Relaxed structures: P63/mmc Sr(10-11) on C2/c Li3TaO4(010)

4 cells of Sr(10-11) on 2 of Li3TaO4(010), with [1-210] along [100]; the film is strained by +2.8% and −1.4% in the plane and −0.5% along its normal. The learned potential PET-MAD placed the film on the substrate, for up to three pairs of terminations. DFT then relaxed up to 6 Å on each side of the interface, with the rest of the substrate held and the rest of the film rigid, and the same atoms of each slab alone.

The interface (Li120O160Sr32Ta40), relaxed in r2SCAN+rVV10:
352
Lattice="8.4308 0 0 -0.0067 16.4616 0 0 0 44.8" pbc="T T F"
O 8.429 0.873 6.529
O 2.108 3.236 6.538
O 4.21 9.104 6.529
O 6.32 11.467 6.538
Li 6.314 0.913 6.606
Li 2.051 1.213 6.64
Li 0.059 2.894 6.641
Li 4.226 3.198 6.603
O 4.039 5.245 6.58
Li 6.571 5.161 6.624
O 2.276 7.101 6.593
Li 8.191 7.185 6.63
Li 2.095 9.144 6.606
Li 6.263 9.444 6.64
Li 4.271 11.125 6.641
Li 0.008 11.429 6.603
Li 2.352 13.392 6.624
O 8.252 13.476 6.58
O 6.488 15.332 6.593
Li 3.973 15.416 6.63
O 0.137 5.262 6.653
O 6.186 7.084 6.654
O 4.349 13.492 6.653
O 1.967 15.314 6.654
O 4.18 0.962 6.787
O 6.358 3.152 6.787
O 8.392 9.192 6.787
O 2.14 11.383 6.787
Ta 2.002 5.087 6.897
Ta 4.319 7.254 6.895
Ta 6.214 13.318 6.897
Ta 0.101 15.485 6.895
Ta 4.064 1.038 8.643
Ta 6.474 3.077 8.643
Ta 8.276 9.269 8.643
Ta 2.255 11.308 8.643
O 2.087 5.102 8.748
O 4.233 7.241 8.746
O 6.299 13.333 8.748
O 0.014 15.472 8.746
O 2.189 1.086 8.807
O 6.196 1.12 8.813
O 4.341 2.996 8.811
O 8.348 3.028 8.809
Li 8.421 5.227 8.823
Li 6.33 7.115 8.824
O 6.402 9.317 8.807
O 1.977 9.351 8.813
O 0.122 11.227 8.811
O 4.129 11.259 8.809
Li 4.202 13.458 8.823
Li 2.111 15.346 8.824
Li 4.181 5.047 8.898
O 6.308 5.048 8.925
O 0.009 7.298 8.925
Li 2.139 7.3 8.891
O 2.09 13.279 8.925
Li 8.393 13.278 8.898
O 4.221 15.529 8.925
Li 6.351 15.531 8.891
Li 0.188 1.042 8.997
Li 1.916 3.071 8.992
Li 4.4 9.273 8.997
Li 6.128 11.302 8.992
Li 2.057 0.946 10.846
O 4.199 0.928 10.802
Li 0.05 3.171 10.847
O 6.337 3.188 10.803
Li 2.28 5.147 10.755
Li 4.036 7.199 10.755
Li 6.269 9.177 10.846
O 8.411 9.159 10.802
O 2.118 11.419 10.803
Li 4.262 11.402 10.847
Li 6.493 13.377 10.755
Li 8.248 15.429 10.755
Li 6.317 1.129 10.897
Li 4.22 2.987 10.897
O 4.299 5.197 10.919
O 8.304 5.24 10.906
O 2.019 7.149 10.919
O 6.445 7.107 10.906
Li 2.098 9.359 10.897
Li 0.001 11.218 10.897
O 0.081 13.428 10.919
O 4.085 13.47 10.906
O 2.226 15.337 10.906
O 6.231 15.38 10.919
O 8.417 0.978 11.003
O 2.119 3.137 11.003
O 4.199 9.209 11.003
O 6.332 11.368 11.003
Ta 6.177 5.141 11.058
Ta 0.141 7.205 11.058
Ta 1.959 13.371 11.058
Ta 4.353 15.436 11.058
Ta 8.287 1.025 12.884
Ta 2.25 3.09 12.884
O 6.308 5.094 12.938
O 0.01 7.253 12.938
Ta 4.068 9.256 12.884
Ta 6.462 11.321 12.884
O 2.089 13.324 12.938
O 4.222 15.483 12.938
O 1.982 1.124 13.036
O 6.409 1.081 13.023
O 0.124 2.991 13.036
O 4.128 3.034 13.023
Li 4.208 5.244 13.044
Li 2.11 7.102 13.044
O 2.19 9.312 13.023
O 6.194 9.355 13.036
O 4.336 11.222 13.036
O 8.34 11.265 13.023
Li 8.42 13.475 13.044
Li 6.322 15.333 13.044
Li 8.371 5.061 13.094
Li 6.378 7.286 13.094
Li 4.152 13.291 13.094
Li 2.159 15.517 13.094
Li 4.389 1.033 13.215
Li 6.147 3.082 13.215
O 2.09 5.051 13.156
O 4.228 7.295 13.156
Li 0.171 9.264 13.215
Li 1.929 11.313 13.215
O 6.302 13.282 13.156
O 0.009 15.526 13.156
O 8.415 0.935 15.015
O 2.122 3.18 15.015
Li 6.496 5.149 14.956
Li 8.253 7.198 14.956
O 4.196 9.166 15.015
O 6.334 11.411 15.015
Li 2.277 13.379 14.956
Li 4.035 15.428 14.956
Li 6.265 0.945 15.077
Li 2.102 1.129 15.127
Li 0.004 2.987 15.127
Li 4.272 3.17 15.077
O 0.084 5.197 15.148
O 4.088 5.24 15.135
O 2.23 7.107 15.135
O 6.234 7.149 15.148
Li 2.046 9.176 15.077
Li 6.314 9.359 15.127
Li 4.216 11.218 15.127
Li 0.053 11.401 15.077
O 4.296 13.428 15.148
O 8.3 13.47 15.135
O 6.442 15.337 15.135
O 2.016 15.38 15.148
O 4.202 0.978 15.232
O 6.335 3.137 15.232
O 8.414 9.209 15.232
O 2.116 11.368 15.232
Ta 1.962 5.141 15.287
Ta 4.356 7.205 15.287
Ta 6.174 13.371 15.287
Ta 0.138 15.436 15.287
Ta 4.071 1.025 17.113
Ta 6.466 3.09 17.113
Ta 8.283 9.256 17.113
Ta 2.247 11.321 17.113
O 2.093 5.094 17.168
O 4.225 7.253 17.168
O 6.305 13.324 17.168
O 0.007 15.483 17.168
O 2.193 1.081 17.252
O 6.198 1.124 17.265
O 4.339 2.991 17.265
O 8.344 3.034 17.252
Li 4.156 5.061 17.323
Li 8.423 5.244 17.274
Li 6.326 7.102 17.274
Li 2.163 7.286 17.323
O 6.405 9.312 17.252
O 1.979 9.355 17.265
O 0.12 11.222 17.265
O 4.125 11.265 17.252
Li 8.368 13.291 17.323
Li 4.204 13.475 17.274
Li 2.107 15.333 17.274
Li 6.375 15.517 17.323
Li 0.174 1.033 17.444
Li 1.932 3.082 17.444
O 6.306 5.051 17.386
O 0.012 7.295 17.386
Li 4.386 9.264 17.444
Li 6.144 11.313 17.444
O 2.087 13.282 17.386
O 4.224 15.526 17.386
O 4.2 0.935 19.244
O 6.337 3.18 19.244
Li 2.28 5.149 19.185
Li 4.038 7.198 19.185
O 8.412 9.166 19.244
O 2.118 11.411 19.244
Li 6.492 13.379 19.185
Li 8.25 15.428 19.185
Li 2.05 0.945 19.307
Li 0.056 3.17 19.307
Li 6.262 9.176 19.307
Li 4.269 11.401 19.307
Li 6.317 1.129 19.356
Li 4.22 2.987 19.356
O 4.299 5.197 19.378
O 8.304 5.24 19.364
O 2.019 7.149 19.378
O 6.445 7.107 19.364
Li 2.098 9.359 19.356
Li 0.001 11.218 19.356
O 0.081 13.428 19.378
O 4.085 13.47 19.364
O 2.226 15.337 19.364
O 6.231 15.38 19.378
O 8.417 0.978 19.462
O 2.119 3.137 19.462
Ta 6.177 5.141 19.517
Ta 0.141 7.205 19.517
O 4.199 9.209 19.462
O 6.332 11.368 19.462
Ta 1.959 13.371 19.517
Ta 4.353 15.436 19.517
Ta 8.29 1.014 21.345
Ta 2.245 3.087 21.34
Ta 4.077 9.247 21.349
Ta 6.46 11.326 21.343
O 6.301 5.073 21.379
O 0.018 7.298 21.378
O 2.086 13.318 21.397
O 4.223 15.493 21.397
O 1.983 1.121 21.506
O 6.418 1.069 21.487
O 0.117 2.983 21.489
O 4.114 3.019 21.488
Li 8.367 5.051 21.527
Li 4.176 5.238 21.495
Li 2.147 7.139 21.485
Li 6.382 7.31 21.537
O 2.207 9.317 21.484
O 6.204 9.36 21.491
O 4.334 11.219 21.507
O 8.335 11.271 21.494
Li 0.006 13.456 21.534
Li 6.323 15.359 21.51
Li 6.125 3.046 21.629
O 2.077 5.047 21.591
O 4.244 7.298 21.623
Li 4.129 13.309 21.571
O 6.306 13.284 21.607
Li 2.16 15.49 21.573
Li 4.398 1.021 21.73
Li 0.201 9.316 21.662
Li 1.945 11.32 21.708
O 0.018 15.53 21.65
Li 6.375 5.065 23.24
Li 8.418 7.382 23.227
O 8.426 0.942 23.511
O 2.077 3.196 23.476
O 0.04 5.309 23.535
O 4.243 9.145 23.506
Li 4.149 11.239 23.529
O 6.313 11.412 23.492
Li 2.246 13.32 23.547
Li 4.056 15.492 23.452
Li 6.221 0.99 23.608
Li 2.213 1.063 23.551
Li 8.39 2.989 23.555
Li 4.244 3.082 23.598
O 6.33 3.141 23.635
O 4.066 5.251 23.561
O 2.22 7.129 23.57
O 6.292 7.1 23.578
Li 2.018 9.266 23.627
Li 6.394 9.341 23.6
Li 0.069 11.273 23.572
O 4.287 13.44 23.61
O 8.302 13.486 23.614
O 2.018 15.413 23.644
O 6.447 15.36 23.635
Ta 1.91 5.187 23.718
Ta 6.169 13.383 23.737
O 4.221 0.987 23.796
Ta 4.428 7.174 23.776
O 0.008 9.262 23.752
O 2.139 11.277 23.767
Ta 0.139 15.456 23.792
Li 7.429 6.213 24.934
Li 1.905 3.041 25.434
Ta 6.441 3.243 25.512
Li 2.139 7.381 25.48
O 8.336 3.098 25.643
O 2.057 5.063 25.576
O 4.156 7.254 25.629
Li 4.304 9.284 25.627
Li 8.378 13.177 25.633
O 6.279 13.298 25.589
Li 2.223 15.179 25.636
O 4.382 3.046 25.702
Ta 8.211 9.153 25.716
Li 6.085 11.292 25.72
Ta 2.189 11.37 25.694
O 2.099 13.257 25.696
Li 4.164 13.481 25.661
O 0.033 15.483 25.694
Li 6.293 15.585 25.701
Ta 4.097 1.021 25.774
Li 0.096 1.144 25.804
O 6.227 1.222 25.8
Li 4.061 4.967 25.842
O 6.26 5.097 25.835
O 1.943 9.296 25.786
O 6.347 9.308 25.764
O 0.134 11.219 25.912
O 2.238 1.247 26.004
O 4.071 11.225 26.034
O 4.196 15.557 26.008
O 0.011 7.301 26.115
Li 0.4 4.755 26.616
Sr 6.051 7.056 27.457
Sr 1.586 7.642 28.287
Sr 0.097 15.178 28.299
Sr 4.283 15.162 28.5
Sr 2.174 2.277 28.606
Sr 4.274 10.969 28.643
Sr 0.048 11.141 28.629
Sr 6.229 2.106 28.839
Sr 8.393 5.007 31.195
Sr 4.157 5.18 31.193
Sr 2.169 13.321 31.5
Sr 6.389 13.356 31.51
Sr 6.496 8.887 31.634
Sr 0.069 0.668 31.915
Sr 4.24 0.742 32.027
Sr 2.263 9.033 31.983
Sr 2.186 3.247 34.646
Sr 6.402 3.247 34.646
Sr 0.075 11.478 34.646
Sr 4.29 11.478 34.646
Sr 0.09 7.107 35.109
Sr 4.305 7.107 35.109
Sr 2.194 15.338 35.109
Sr 6.409 15.338 35.109
Sr 0.087 1.362 37.877
Sr 4.302 1.362 37.877
Sr 2.191 9.593 37.877
Sr 6.406 9.593 37.877
Sr 2.203 5.214 38.279
Sr 6.419 5.214 38.279
Sr 0.092 13.445 38.279
Sr 4.307 13.445 38.279

The strained slab of P63/mmc Sr(10-11) alone (Sr32), relaxed in r2SCAN+rVV10:
32
Lattice="8.4308 0 0 -0.0067 16.4616 0 0 0 24" pbc="T T F"
Sr 4.263 15.182 6.949
Sr 2.133 6.95 6.954
Sr 6.353 6.948 6.954
Sr 0.049 15.177 6.963
Sr 2.165 2.571 7.375
Sr 6.381 2.561 7.375
Sr 0.041 10.793 7.376
Sr 4.257 10.796 7.374
Sr 0.038 5.08 10.14
Sr 4.253 5.079 10.14
Sr 2.145 13.306 10.139
Sr 6.361 13.309 10.142
Sr 0.054 0.719 10.6
Sr 4.269 0.714 10.596
Sr 2.16 8.947 10.597
Sr 6.372 8.945 10.598
Sr 2.153 3.236 13.418
Sr 6.368 3.236 13.418
Sr 0.042 11.467 13.418
Sr 4.257 11.467 13.418
Sr 0.056 7.096 13.88
Sr 4.272 7.096 13.88
Sr 2.161 15.327 13.88
Sr 6.376 15.327 13.88
Sr 0.053 1.351 16.649
Sr 4.269 1.351 16.649
Sr 2.158 9.582 16.649
Sr 6.373 9.582 16.649
Sr 2.17 5.203 17.051
Sr 6.385 5.203 17.051
Sr 0.059 13.434 17.051
Sr 4.274 13.434 17.051
